Relaxed crystal structures

RhTaMoO7 (P63mc), relaxed in r2SCAN+rVV10:
{"group": "P6_3mc", "cell": {"a": 5.741, "c": 9.451}, "sites": [["Rh", "2b", "1/3", "2/3", 0], ["Ta", "2b", "1/3", "2/3", 0.316], ["Mo", "2a", 0, 0, 0.1892], ["O", "2a", 0, 0, 0.3668], ["O", "6c", 0.1767, 0.8233, 0.1405], ["O", "6c", 0.498, 0.502, 0.8905]]}

RhTaMoO7 (P21/c), relaxed in r2SCAN+rVV10:
{"group": "P2_1/n", "cell": {"a": 16.83, "b": 4.852, "c": 5.477, "beta": 89.19}, "sites": [["Rh", "4e", 0.2515, 0.2467, -0.0019], ["Ta", "4e", 0.3963, 0.242, 0.3519], ["Mo", "4e", 0.1013, 0.2459, 0.6537], ["O", "4e", 0.293, 0.5863, 0.8146], ["O", "4e", 0.208, 0.914, 0.1847], ["O", "4e", 0.359, 0.0619, 0.0053], ["O", "4e", 0.1437, 0.4199, 0.9869], ["O", "4e", 0.4251, 0.5612, 0.1048], ["O", "4e", 0.0737, 0.9357, 0.8823], ["O", "4e", 0.5039, 0.1115, 0.249]]}

RhTaMoO7 (P21), relaxed in r2SCAN+rVV10:
{"group": "P2_1", "cell": {"a": 17.523, "b": 4.749, "c": 5.514, "beta": 90.58}, "sites": [["Rh", "2a", 0.0728, -0.0004, 0.6014], ["Ta", "2a", 0.9253, 0.0177, 0.9028], ["Ta", "2a", 0.2164, 0.0237, 0.3323], ["Rh", "2a", 0.7841, 0, 0.1818], ["Mo", "2a", 0.3683, -0.009, 0.986], ["Mo", "2a", 0.6267, 0.0151, 0.5066], ["O", "2a", 0.0272, 0.8148, 0.8968], ["O", "2a", 0.968, 0.186, 0.6101], ["O", "2a", 0.1113, 0.3109, 0.8146], ["O", "2a", 0.8837, 0.695, 0.6974], ["O", "2a", 0.1788, 0.8095, 0.6068], ["O", "2a", 0.8273, 0.1998, 0.8825], ["O", "2a", 0.26, 0.3225, 0.5226], ["O", "2a", 0.7414, 0.6787, 0.9684], ["O", "2a", 0.3176, 0.8047, 0.3116], ["O", "2a", 0.6809, 0.1999, 0.1912], ["O", "2a", 0.3925, 0.295, 0.2428], ["O", "2a", 0.6076, 0.7215, 0.2592], ["O", "2a", 0.4512, 0.8327, 0.0552], ["O", "2a", 0.5463, 0.1951, 0.4513]]}

RhTaMoO7 (P21/c), relaxed in r2SCAN+rVV10:
{"group": "P2_1/n", "cell": {"a": 4.73, "b": 17.016, "c": 5.622, "beta": 90.33}, "sites": [["Rh", "4e", 0.742, 0.7516, 1.0075], ["Ta", "4e", 0.7398, 0.8957, 0.3263], ["Mo", "4e", 0.7335, 0.6, 0.3208], ["O", "4e", 0.0329, 0.7994, 0.779], ["O", "4e", 0.4645, 0.6997, 0.7771], ["O", "4e", 0.5275, 0.8547, 0.0097], ["O", "4e", 0.9484, 0.6486, 0.0203], ["O", "4e", 0.0294, 0.9289, 0.0602], ["O", "4e", 0.4587, 0.57, 0.0725], ["O", "4e", 0.5984, 0.0041, 0.2483]]}

RhTaMoO7 (Cc), relaxed in r2SCAN+rVV10:
{"group": "Cc", "cell": {"a": 16.86, "b": 4.846, "c": 5.493, "beta": 89.05}, "sites": [["Rh", "4a", 0.25, 0.249, 0], ["Ta", "4a", 0.3978, 0.2569, 0.3313], ["Mo", "4a", 0.1037, 0.258, 0.6392], ["O", "4a", 0.2909, 0.5831, 0.8165], ["O", "4a", 0.2066, 0.9103, 0.1875], ["O", "4a", 0.3581, 0.0689, 0.0059], ["O", "4a", 0.1429, 0.4276, 0.99], ["O", "4a", 0.4291, 0.565, 0.1078], ["O", "4a", 0.0767, 0.9347, 0.8897], ["O", "4a", 0.5078, 0.1115, 0.2447]]}

RhTaMoO7 (P21), relaxed in r2SCAN+rVV10:
{"group": "P2_1", "cell": {"a": 10.546, "b": 4.59, "c": 4.774, "beta": 102.67}, "sites": [["Mo", "2a", 0.1331, 0.04, 0.0992], ["Rh", "2a", 0.4283, 0.0052, 0.2156], ["Ta", "2a", 0.7207, 0.0223, 0.3392], ["O", "2a", -0.0008, 0.247, 0.151], ["O", "2a", 0.1532, 0.2558, 0.7787], ["O", "2a", 0.1502, 0.7506, 0.38], ["O", "2a", 0.2754, 0.2316, 0.3249], ["O", "2a", 0.2744, 0.7879, 0.9645], ["O", "2a", 0.4225, 0.2945, 0.893], ["O", "2a", 0.4214, 0.7184, 0.5328]]}

RhTaMoO7 (C2221), no spin, relaxed in r2SCAN+rVV10:
{"group": "C222_1", "cell": {"a": 4.713, "b": 20.807, "c": 4.582}, "sites": [["Rh", "4b", 0, 0.2137, 0.25], ["Ta", "4b", 0, 0.0643, 0.25], ["Mo", "4b", 0, 0.3605, 0.25], ["O", "4a", 0.8424, 0, 0], ["O", "8c", 0.1819, 0.2888, 0.4525], ["O", "8c", 0.1861, 0.4193, 0.4796], ["O", "8c", 0.1887, 0.1396, 0.4671]]}

RhTaMoO7 (P-1), relaxed in r2SCAN+rVV10:
{"group": "P-1", "cell": {"a": 8.749, "b": 4.851, "c": 5.479, "alpha": 90.3, "beta": 89.04, "gamma": 105.8}, "sites": [["Rh", "1e", 0.5, 0.5, 0], ["Rh", "1f", 0.5, 0, 0.5], ["Ta", "2i", 0.7931, 0.6387, 0.3513], ["Mo", "2i", 0.7969, 0.1447, 0.8463], ["O", "2i", 0.5855, 0.8799, 0.8144], ["O", "2i", 0.5846, 0.7068, 0.3149], ["O", "2i", 0.7149, 0.421, 0.0056], ["O", "2i", 0.716, 0.2791, 0.5128], ["O", "2i", 0.8494, 0.9876, 0.1045], ["O", "2i", 0.8532, 0.8635, 0.6175], ["O", "2i", 0.0079, 0.6156, 0.2454]]}

RhTaMoO7 (P21/c), relaxed in r2SCAN+rVV10:
{"group": "P2_1/n", "cell": {"a": 17.461, "b": 4.76, "c": 5.413, "beta": 89.21}, "sites": [["Ta", "4e", 0.2529, 0.2486, -0.0067], ["Rh", "4e", 0.3918, 0.244, 0.2867], ["Mo", "4e", 0.0861, 0.2355, 0.7137], ["O", "4e", 0.2902, 0.5635, 0.7981], ["O", "4e", 0.2152, 0.9144, 0.1933], ["O", "4e", 0.3533, 0.0544, -0.032], ["O", "4e", 0.1489, 0.4162, 1.0032], ["O", "4e", 0.4232, 0.5597, 0.0739], ["O", "4e", 0.0744, 0.9468, 0.9175], ["O", "4e", 0.4974, 0.0903, 0.2497]]}

GaTaMoO7 (P21/c), no spin, relaxed in r2SCAN+rVV10:
{"group": "P2_1/n", "cell": {"a": 17.413, "b": 4.712, "c": 5.408, "beta": 88.65}, "sites": [["Ta", "4e", 0.2483, 0.2271, -0.0037], ["Ga", "4e", 0.3956, 0.2283, 0.2971], ["Mo", "4e", 0.0876, 0.2299, 0.7042], ["O", "4e", 0.2891, 0.5563, 0.8016], ["O", "4e", 0.21, 0.909, 0.2016], ["O", "4e", 0.3526, 0.0498, -0.0172], ["O", "4e", 0.148, 0.4209, 1.0066], ["O", "4e", 0.4227, 0.5526, 0.078], ["O", "4e", 0.0758, 0.9434, 0.9127], ["O", "4e", 0.4993, 0.0918, 0.2479]]}

GaTaMoO7 (P21/c), no spin, relaxed in r2SCAN+rVV10:
{"group": "P2_1/n", "cell": {"a": 16.598, "b": 4.847, "c": 5.512, "beta": 90.5}, "sites": [["Ga", "4e", 0.248, 0.2355, 0.0114], ["Ta", "4e", 0.3982, 0.2396, 0.3529], ["Mo", "4e", 0.1043, 0.2461, 0.6516], ["O", "4e", 0.2926, 0.5866, 0.8027], ["O", "4e", 0.2079, 0.9107, 0.1983], ["O", "4e", 0.3558, 0.0626, -0.0011], ["O", "4e", 0.1453, 0.4198, 0.9983], ["O", "4e", 0.4256, 0.5628, 0.1034], ["O", "4e", 0.074, 0.9367, 0.8825], ["O", "4e", 0.5056, 0.1105, 0.2489]]}

RhTaMoO7 (P21/c), relaxed in r2SCAN+rVV10:
{"group": "P2_1/n", "cell": {"a": 4.681, "b": 17.525, "c": 5.51, "beta": 90.3}, "sites": [["Ta", "4e", 0.7495, 0.7507, 0.9552], ["Rh", "4e", 0.7496, 0.8939, 0.2664], ["Mo", "4e", 0.7439, 0.5862, 0.2686], ["O", "4e", 0.0209, 0.7915, 0.7426], ["O", "4e", 0.4621, 0.7064, 0.7469], ["O", "4e", 0.5338, 0.8497, -0.029], ["O", "4e", 0.9467, 0.6518, -0.0035], ["O", "4e", 0.0417, 0.9264, 0.0361], ["O", "4e", 0.472, 0.5721, 0.0485], ["O", "4e", 0.5708, 0.9984, 0.2511]]}

RhTaMoO7 (P-1), relaxed in r2SCAN+rVV10:
{"group": "P-1", "cell": {"a": 9.045, "b": 4.755, "c": 5.415, "alpha": 89.9, "beta": 88.99, "gamma": 104.46}, "sites": [["Ta", "1e", 0.5, 0.5, 0], ["Ta", "1f", 0.5, 0, 0.5], ["Rh", "2i", 0.7867, 0.6413, 0.2868], ["Mo", "2i", 0.8261, 0.1534, 0.7878], ["O", "2i", 0.574, 0.8577, 0.8006], ["O", "2i", 0.5756, 0.71, 0.3037], ["O", "2i", 0.7047, 0.4147, 0.9708], ["O", "2i", 0.7034, 0.2754, 0.4959], ["O", "2i", 0.8469, 0.9866, 0.0742], ["O", "2i", 0.8505, 0.8761, 0.5839], ["O", "2i", 0.9978, 0.5874, 0.2498]]}

RhTaMoO7 (P1), no spin, relaxed in r2SCAN+rVV10:
{"group": "P1", "cell": {"a": 17.159, "b": 4.808, "c": 5.443, "alpha": 89.8, "beta": 90.7, "gamma": 89.63}, "sites": [["Rh", "1a", 0.074, 0, 0.85], ["Ta", "1a", 0.9225, -0.0091, 0.1385], ["Rh", "1a", 0.0706, 0.4959, 0.3464], ["Ta", "1a", 0.928, 0.4949, 0.6441], ["Ta", "1a", 0.2165, -0.0125, 0.4992], ["Rh", "1a", 0.7809, 0.0008, 0.4305], ["Mo", "1a", 0.2196, 0.4924, 0.0049], ["Mo", "1a", 0.76, 0.512, 0.9314], ["Mo", "1a", 0.4183, 0.0009, 0.6862], ["Mo", "1a", 0.5832, -0.0153, 0.3571], ["Ta", "1a", 0.4216, 0.5084, 0.1971], ["Rh", "1a", 0.5628, 0.497, 0.8587], ["O", "1a", 0.0268, 0.825, 0.1589], ["O", "1a", 0.9669, 0.18, 0.8461], ["O", "1a", 0.0286, 0.6781, 0.6631], ["O", "1a", 0.9619, 0.3175, 0.3403], ["O", "1a", 0.1154, 0.3353, 0.0365], ["O", "1a", 0.8858, 0.6801, 0.9384], ["O", "1a", 0.1147, 0.1647, 0.5346], ["O", "1a", 0.8888, 0.8243, 0.4468], ["O", "1a", 0.1792, 0.8129, 0.8462], ["O", "1a", 0.8207, 0.1917, 0.1139], ["O", "1a", 0.1765, 0.6651, 0.338], ["O", "1a", 0.8227, 0.3239, 0.6428], ["O", "1a", 0.2455, 0.3113, 0.7422], ["O", "1a", 0.75, 0.6897, 0.2156], ["O", "1a", 0.2472, 0.1791, 0.2298], ["O", "1a", 0.7476, 0.7955, 0.7249], ["O", "1a", 0.3221, 0.8569, 0.6039], ["O", "1a", 0.6734, 0.1562, 0.3951], ["O", "1a", 0.3149, 0.636, 0.1004], ["O", "1a", 0.6699, 0.3404, 0.8971], ["O", "1a", 0.4593, 0.8284, 0.3557], ["O", "1a", 0.5231, 0.1627, 0.6578], ["O", "1a", 0.4568, 0.6766, 0.8467], ["O", "1a", 0.5246, 0.3173, 0.179], ["O", "1a", 0.3903, 0.3116, 0.4646], ["O", "1a", 0.5959, 0.6976, 0.5598], ["O", "1a", 0.3942, 0.1828, 0.9507], ["O", "1a", 0.5933, 0.8128, 0.07]]}

RhTaMoO7 (C2), relaxed in r2SCAN+rVV10:
{"group": "C2", "cell": {"a": 4.765, "b": 20.711, "c": 9.13, "beta": 90.14}, "sites": [["Rh", "2a", 0, 0.0738, 0], ["Ta", "2a", 0, 0.2304, 0], ["Mo", "2a", 0, 0.9249, 0], ["Rh", "2b", 0, 0.9311, 0.5], ["Mo", "2b", 0, 0.0797, 0.5], ["Ta", "2b", 0, 0.7768, 0.5], ["Rh", "4c", 0.5025, 0.0026, 0.2496], ["Mo", "4c", 0.491, 0.1482, 0.2389], ["Ta", "4c", 0.5017, 0.8556, 0.2622], ["O", "4c", 0.1825, 0.148, 0.1127], ["O", "4c", 0.1808, 0.9993, 0.1016], ["O", "4c", 0.1938, 0.8686, 0.1109], ["O", "4c", 0.1586, 0.2889, 0.128], ["O", "4c", 0.1739, 0.8537, 0.6103], ["O", "4c", 0.1779, 0.0059, 0.6008], ["O", "4c", 0.1951, 0.1348, 0.6137], ["O", "4c", 0.1417, 0.711, 0.6325], ["O", "4c", 0.6755, 0.0777, 0.1389], ["O", "4c", 0.3106, 0.0779, 0.3509], ["O", "4c", 0.6969, 0.9281, 0.1476], ["O", "4c", 0.3266, 0.9282, 0.3617], ["O", "4c", 0.6897, 0.2067, 0.131], ["O", "4c", 0.3139, 0.7908, 0.37]]}

RhTaMoO7 (P21212), relaxed in r2SCAN+rVV10:
{"group": "P2_12_12", "cell": {"a": 4.586, "b": 4.73, "c": 20.594}, "sites": [["Rh", "2a", 0, 0, 0.0355], ["Rh", "2b", 0, 0.5, 0.3936], ["Ta", "2a", 0, 0, 0.1889], ["Ta", "2a", 0, 0, 0.8935], ["Mo", "2a", 0, 0, 0.7318], ["Mo", "2b", 0, 0.5, 0.5459], ["O", "4c", 0.2073, 0.8154, 0.1125], ["O", "4c", 0.2129, 0.8099, 0.9602], ["O", "4c", 0.2153, 0.8175, 0.8174], ["O", "4c", 0.2172, 0.3201, 0.4674], ["O", "4c", 0.2256, 0.3139, 0.6002], ["O", "4c", 0.2493, 0.8036, 0.2485], ["O", "4c", 0.2475, 0.8422, 0.6771]]}
